Relaxed structures: P63/mmc Sr(10-10) on I4/mcm CuAl2(110)

2 cells of Sr(10-10) on 3 of CuAl2(110), with [1-213] along [1-13]; the film is strained by +1.2% and −0.9% in the plane and +0.3% along its normal. The learned potential PET-MAD placed the film on the substrate, for up to three pairs of terminations. DFT then relaxed up to 6 Å on each side of the interface, with the rest of the substrate held and the rest of the film rigid, and the same atoms of each slab alone.

The interface (Al36Cu18Sr16), relaxed in r2SCAN+rVV10:
70
Lattice="7.1868 4.2355 0 -7.1868 4.2355 0 0 0 38.4" pbc="T T F"
Al -0.008 0.748 6.784
Al -4.796 3.498 6.782
Al -0.005 3.498 6.782
Al 4.786 3.497 6.782
Al -2.404 4.984 6.784
Al 2.387 4.984 6.784
Al -2.4 2.121 8.033
Al 2.391 2.121 8.033
Al -0.004 6.357 8.033
Cu -5.992 4.241 8.918
Cu -3.597 4.24 8.921
Cu -1.201 4.241 8.918
Cu 1.194 4.24 8.921
Cu 3.59 4.241 8.918
Cu 5.985 4.24 8.921
Al -0.005 2.123 9.621
Al -2.401 6.359 9.621
Al 2.39 6.359 9.621
Al -2.398 3.469 11.015
Al 2.393 3.469 11.015
Al -4.794 5.017 11.017
Al -0.003 5.017 11.017
Al 4.788 5.017 11.017
Al -0.002 7.705 11.015
Al 0 2.118 12.341
Al -2.396 6.353 12.341
Al 2.396 6.353 12.341
Cu -5.987 4.238 13.137
Cu -3.595 4.24 13.134
Cu -1.195 4.238 13.132
Cu 1.197 4.238 13.135
Cu 3.592 4.237 13.129
Cu 5.993 4.238 13.134
Al -2.396 2.122 13.888
Al 2.391 2.122 13.915
Al 0.007 6.356 13.914
Al 4.793 3.507 15.244
Al 0.011 0.726 15.259
Al -4.789 3.532 15.272
Al 0.01 3.535 15.272
Al -2.39 4.96 15.259
Al 2.391 4.962 15.26
Al -2.389 2.132 16.568
Al 2.361 2.13 16.62
Al 0.051 6.364 16.618
Cu 3.59 4.203 17.357
Cu 6.002 4.206 17.367
Cu -3.589 4.293 17.41
Cu -1.183 4.292 17.391
Cu 1.203 4.25 17.514
Cu -5.981 4.252 17.469
Al 2.52 6.365 17.846
Al -0.113 2.128 17.854
Al -2.384 6.377 18.03
Sr 2.097 2.133 19.908
Sr 0.334 6.528 19.921
Sr 4.718 4.715 20.195
Sr -2.281 3.967 20.313
Sr -5.905 4.369 23.329
Sr 1.299 4.376 23.292
Sr -2.304 2.249 24.303
Sr -2.304 6.484 24.303
Sr 1.29 2.249 26.779
Sr 1.29 6.484 26.779
Sr -2.298 4.369 28.029
Sr 4.889 4.369 28.029
Sr -5.895 4.361 30.477
Sr 1.292 4.361 30.477
Sr -2.301 2.244 31.668
Sr -2.301 6.48 31.668

The strained slab of P63/mmc Sr(10-10) alone (Sr16), relaxed in r2SCAN+rVV10:
16
Lattice="7.1868 4.2355 0 -7.1868 4.2355 0 0 0 25.6" pbc="T T F"
Sr 1.287 2.306 6.686
Sr 1.288 6.541 6.686
Sr -2.306 4.424 7.864
Sr 4.882 4.425 7.861
Sr -5.902 4.424 10.302
Sr 1.288 4.425 10.3
Sr -2.307 2.309 11.55
Sr -2.307 6.545 11.55
Sr 1.286 2.309 14.026
Sr 1.286 6.545 14.026
Sr -2.301 4.429 15.276
Sr 4.886 4.429 15.276
Sr -5.898 4.422 17.724
Sr 1.289 4.422 17.724
Sr -2.304 2.305 18.915
Sr -2.304 6.54 18.915

The interface (Al36Cu18Sr16), relaxed in r2SCAN+rVV10:
70
Lattice="7.1868 4.2355 0 -7.1868 4.2355 0 0 0 38.4" pbc="T T F"
Al -0.003 2.121 6.642
Al -2.399 6.357 6.642
Al 2.392 6.357 6.642
Cu -5.989 4.237 7.08
Cu -3.593 4.236 7.077
Cu -1.198 4.237 7.08
Cu 1.199 4.236 7.077
Cu 3.593 4.237 7.08
Cu 5.99 4.236 7.077
Al -2.396 2.119 7.79
Al 2.395 2.119 7.79
Al 0 6.355 7.79
Al -0.001 0.754 9.183
Al -4.793 3.489 9.181
Al -0.002 3.489 9.181
Al 4.79 3.489 9.181
Al -2.397 4.99 9.183
Al 2.394 4.99 9.183
Al -2.395 2.118 10.516
Al 2.396 2.118 10.516
Al 0 6.354 10.516
Cu -5.989 4.236 11.268
Cu -3.593 4.236 11.268
Cu -1.198 4.236 11.268
Cu 1.198 4.236 11.268
Cu 3.593 4.236 11.268
Cu 5.989 4.236 11.268
Al 0 2.118 12.038
Al -2.396 6.353 12.038
Al 2.396 6.353 12.038
Al -2.39 3.472 13.39
Al 2.397 3.467 13.387
Al -4.79 5.001 13.379
Al 0.002 5.013 13.39
Al 4.792 5.013 13.39
Al -0.003 7.708 13.39
Al 0.017 2.13 14.767
Al -2.408 6.365 14.767
Al 2.398 6.362 14.761
Cu -5.987 4.25 15.483
Cu -1.19 4.247 15.504
Cu 1.205 4.239 15.479
Cu 3.59 4.239 15.478
Cu 5.985 4.247 15.505
Cu -3.591 4.25 15.482
Al -2.4 2.126 16.305
Al 0.008 6.361 16.305
Al 2.398 2.14 16.406
Al 0.011 0.803 17.6
Al -4.788 3.466 17.625
Al -2.401 5.037 17.601
Al 2.398 5.018 17.632
Al 0.116 3.599 17.69
Al 4.679 3.597 17.689
Sr -2.096 2.393 19.588
Sr -0.296 6.634 19.589
Sr 2.398 1.514 19.842
Sr 2.393 4.845 20.995
Sr -1.309 4.62 23.178
Sr 6.086 4.62 23.18
Sr 2.388 2.576 24.401
Sr 2.388 6.812 24.401
Sr -1.205 2.576 26.876
Sr -1.205 6.812 26.876
Sr -4.793 4.696 28.126
Sr 2.394 4.696 28.126
Sr -1.202 4.689 30.574
Sr 5.984 4.689 30.574
Sr 2.391 2.572 31.765
Sr 2.391 6.807 31.765
